Relaxed surfaces of Y6RuO12 (R-3)

Miller indices refer to the conventional cell with roughly a = 9.8 Å, c = 9.4 Å. A slab's termination, or an adsorbate's site, needn't be the most stable one. Unless it was free, the lattice is the bulk crystal's, which may come from another functional.

A (0001) slab (36 O, 3 Ru and 18 Y atoms, net moment 6 μB), relaxed in r2SCAN:
57
Lattice="9.6898 0 0 -4.8106 8.4707 0 0 0 23.618" pbc="T T F"
O 0.579 1.56 7.796
O -3.615 7.293 7.751
O 3.344 8.068 7.834
O 3.659 4.398 8.004
O 4.106 0.996 8.121
O 6.781 3.097 8.077
Y 2.681 2.553 8.535
Y 6.262 1.072 8.642
Y 5.68 4.967 8.567
Ru -4.771 8.468 8.631
Y -0.862 3.367 8.953
Y 2.392 5.989 8.982
Y -1.466 7.549 8.954
O 1.209 4.072 9.231
O -1.901 5.399 9.216
O 0.789 7.463 9.211
O 8.524 1.241 9.752
O 4.415 6.762 9.754
O 1.431 0.25 9.907
O 3.197 2.505 10.747
O 5.928 1.486 10.816
O 5.459 4.351 10.75
O -0.766 3.699 11.137
O -1.256 7.306 11.121
O 2.033 5.913 11.164
Y -2.214 5.268 11.527
Y 1.465 3.846 11.618
Y 0.816 7.772 11.631
Ru 4.849 2.802 11.809
Y 8.233 1.758 12
Y 4.072 6.302 11.987
Y 2.223 0.336 12.091
O 0.774 1.905 12.481
O -3.546 6.769 12.497
O 2.855 8.162 12.454
O 3.771 4.119 12.802
O 4.239 1.253 12.868
O 6.502 3.099 12.871
O -1.422 5.354 13.711
O 1.175 4.363 13.866
O 0.473 7.313 13.864
O 1.909 0.205 14.402
O 8.489 1.532 14.387
O 4.099 6.611 14.407
Y 2.496 8.085 14.636
Y 0.871 2.237 14.665
Y -3.336 6.526 14.664
Y 3.437 4.532 14.976
Ru -0.031 5.607 14.987
Y 4.019 0.637 15.051
Y 7.017 3.051 15.083
O 2.917 2.507 15.541
O 5.592 4.608 15.497
O 6.04 1.206 15.614
O -0.57 4.044 15.822
O 1.543 6.007 15.784
O -1.187 6.782 15.867

A (0001) slab with CO added as an adsorbate (1 C, 37 O, 3 Ru and 18 Y atoms, net moment 6 μB), relaxed in r2SCAN with the first 29 atoms held:
59
Lattice="9.6898 0 0 -4.8106 8.4707 0 0 0 23.618" pbc="T T F"
O 0.579 1.56 6.546
O -3.615 7.293 6.501
O 3.344 8.068 6.584
O 6.781 3.097 6.827
O 3.659 4.398 6.754
O 4.106 0.996 6.871
Y 2.681 2.553 7.285
Y 5.68 4.967 7.317
Y 6.262 1.072 7.392
Ru -4.771 8.468 7.381
Y -0.862 3.367 7.703
Y 2.392 5.989 7.732
Y -1.466 7.549 7.704
O 1.209 4.072 7.981
O -1.901 5.399 7.966
O 0.789 7.463 7.961
O 8.524 1.241 8.502
O 4.415 6.762 8.504
O 1.431 0.25 8.657
O 3.197 2.505 9.497
O 5.459 4.351 9.5
O 5.928 1.486 9.566
O -0.766 3.699 9.887
O 2.033 5.913 9.914
O -1.256 7.306 9.871
Y -2.214 5.268 10.277
Y 1.465 3.846 10.368
Y 0.816 7.772 10.381
Ru 4.849 2.802 10.559
Y 4.074 6.303 10.735
Y 2.222 0.34 10.84
Y 8.238 1.759 10.752
O 0.775 1.903 11.226
O -3.546 6.77 11.247
O 2.858 8.16 11.201
O 4.241 1.254 11.619
O 6.498 3.104 11.62
O 3.767 4.119 11.552
O -1.42 5.359 12.461
O 1.173 4.358 12.63
O 0.479 7.316 12.613
O 1.92 0.206 13.15
O 8.48 1.54 13.118
O 4.1 6.612 13.159
Y 0.868 2.219 13.436
Y -3.332 6.527 13.414
Y 2.502 8.089 13.383
Y 3.436 4.535 13.722
Ru -0.028 5.606 13.74
Y 4.031 0.625 13.795
Y 7.015 3.052 13.83
O 5.592 4.61 14.246
O 2.93 2.508 14.315
O 6.045 1.206 14.369
O 1.544 6.016 14.538
O -0.584 4.059 14.583
O -1.184 6.793 14.616
C 0.945 1.745 16.157
O 1.272 1.762 17.234

A (0001) slab with CO added as an adsorbate (1 C, 37 O, 3 Ru and 18 Y atoms, net moment 8 μB), relaxed in r2SCAN with the first 29 atoms held:
59
Lattice="9.6898 0 0 -4.8106 8.4707 0 0 0 23.618" pbc="T T F"
O 0.579 1.56 6.546
O -3.615 7.293 6.501
O 3.344 8.068 6.584
O 6.781 3.097 6.827
O 3.659 4.398 6.754
O 4.106 0.996 6.871
Y 2.681 2.553 7.285
Y 5.68 4.967 7.317
Y 6.262 1.072 7.392
Ru -4.771 8.468 7.381
Y -0.862 3.367 7.703
Y 2.392 5.989 7.732
Y -1.466 7.549 7.704
O 1.209 4.072 7.981
O -1.901 5.399 7.966
O 0.789 7.463 7.961
O 8.524 1.241 8.502
O 4.415 6.762 8.504
O 1.431 0.25 8.657
O 3.197 2.505 9.497
O 5.459 4.351 9.5
O 5.928 1.486 9.566
O -0.766 3.699 9.887
O 2.033 5.913 9.914
O -1.256 7.306 9.871
Y -2.214 5.268 10.277
Y 1.465 3.846 10.368
Y 0.816 7.772 10.381
Ru 4.849 2.802 10.559
Y 8.223 1.746 10.685
Y 4.077 6.306 10.706
Y 2.226 0.332 10.762
O -3.548 6.787 11.223
O 0.77 1.889 11.25
O 2.825 8.183 11.271
O 4.235 1.241 11.622
O 6.5 3.063 11.615
O 3.739 4.119 11.568
O -1.569 5.251 12.595
O 0.426 7.311 12.609
O 1.097 4.311 12.657
O 4.121 6.63 13.112
O 1.978 0.161 13.176
O 8.545 1.574 13.315
Y 0.933 2.081 13.395
Y -3.388 6.512 13.379
Ru 0.11 5.68 13.536
Y 2.537 8.104 13.458
Y 4.034 0.773 13.802
Y 7.004 3.116 13.797
Y 3.418 4.599 13.781
O 6.04 1.244 14.318
O 2.913 2.538 14.298
O 5.554 4.616 14.265
O 1.704 6.068 14.502
O -1.16 6.661 14.876
O -0.771 4.485 15.034
C -1.337 5.546 15.644
O -1.954 5.522 16.67

A (0001) slab (36 O, 3 Ru and 18 Y atoms, net moment 6 μB), relaxed in RPBE:
57
Lattice="9.8761 0 0 -4.9366 8.5535 0 0 0 23.7234" pbc="T T F"
O 8.638 1.181 7.739
O 1.504 0.383 7.827
O 4.323 6.969 7.771
O 1.21 4.086 7.985
O -1.971 5.409 8.064
O 0.759 7.511 8.143
Y 2.191 5.924 8.536
Y -0.839 3.532 8.575
Ru 4.86 8.534 8.622
Y -1.422 7.435 8.669
Y 6.416 0.913 8.967
Y 2.515 2.495 8.994
Y 5.834 5.129 8.976
O 4.15 1.021 9.156
O 6.9 3.073 9.234
O 3.726 4.43 9.22
O 0.482 1.758 9.785
O -3.736 7.243 9.776
O 3.506 8.307 9.949
O -0.679 4.188 10.768
O 1.686 5.947 10.776
O -1.05 7.08 10.857
O 6.228 1.133 11.159
O 2.894 2.565 11.207
O 5.725 4.775 11.19
Y 7.203 3.199 11.561
Y 4.122 0.707 11.707
Y 3.469 4.651 11.674
Ru 0.001 5.703 11.862
Y 0.816 2.145 12.016
Y -3.468 6.754 12.049
Y 2.675 8.206 12.162
O 2.044 0.286 12.516
O 4.152 6.63 12.533
O 8.586 1.719 12.564
O 1.051 4.326 12.866
O -1.685 5.458 12.947
O 0.68 7.217 12.955
O 6.372 3.098 13.774
O 4.456 1.094 13.939
O 3.738 4.163 13.947
O -3.724 6.975 14.503
O 2.977 8.332 14.489
O 0.788 1.831 14.568
Y 2.423 0.357 14.73
Y 4.043 6.277 14.747
Y 8.398 1.939 14.756
Ru 5.018 2.871 15.101
Y 1.424 3.971 15.054
Y 0.84 7.874 15.149
Y -2.189 5.481 15.187
O -0.758 3.894 15.58
O 1.973 5.997 15.659
O -1.208 7.319 15.738
O 3.434 2.469 15.896
O 6.176 1.671 15.984
O 5.555 4.436 15.953

A (0001) slab with H added as an adsorbate (1 H, 36 O, 3 Ru and 18 Y atoms, net moment 7 μB), relaxed in RPBE with the first 35 atoms held:
58
Lattice="-4.9366 8.5535 0 -9.8761 0 0 0 0 23.7234" pbc="T T F"
O -1.238 1.181 6.489
O -5.553 6.969 6.521
O -8.372 0.383 6.577
O -8.666 4.086 6.735
O -11.847 5.409 6.814
O -9.117 7.511 6.893
Y -10.715 3.532 7.325
Y -7.685 5.924 7.286
Y -11.298 7.435 7.419
Ru -5.016 8.534 7.372
Y -3.46 0.913 7.717
Y -7.361 2.495 7.744
Y -4.042 5.129 7.726
O -5.726 1.021 7.906
O -2.976 3.073 7.984
O -6.151 4.43 7.97
O -9.394 1.758 8.535
O -13.612 7.243 8.526
O -6.37 8.307 8.699
O -10.555 4.188 9.518
O -8.19 5.947 9.526
O -10.926 7.08 9.607
O -3.648 1.133 9.909
O -4.151 4.775 9.94
O -6.982 2.565 9.957
Y -2.673 3.199 10.311
Y -6.407 4.651 10.424
Y -5.754 0.707 10.457
Ru -9.875 5.703 10.612
Y -9.06 2.145 10.766
Y -13.344 6.754 10.799
Y -7.201 8.206 10.912
O -7.832 0.286 11.266
O -1.29 1.719 11.314
O -5.724 6.63 11.283
O -8.818 4.348 11.636
O -11.539 5.491 11.688
O -9.217 7.283 11.702
O -3.261 3.262 12.623
O -5.492 1.299 12.664
O -6.112 4.083 12.681
O -9.107 1.841 13.27
O -13.617 6.982 13.254
O -6.894 8.321 13.254
Y -7.49 0.358 13.488
Y -1.494 1.943 13.507
Y -5.829 6.259 13.507
Ru -4.813 2.906 13.725
Y -8.499 3.944 13.863
Y -12.106 5.424 13.895
Y -9.026 7.824 13.906
O -10.635 3.886 14.414
O -7.9 5.985 14.415
O -11.092 7.312 14.426
O -3.786 1.637 14.673
O -4.42 4.483 14.681
O -6.69 2.486 14.856
H -6.446 2.465 15.794
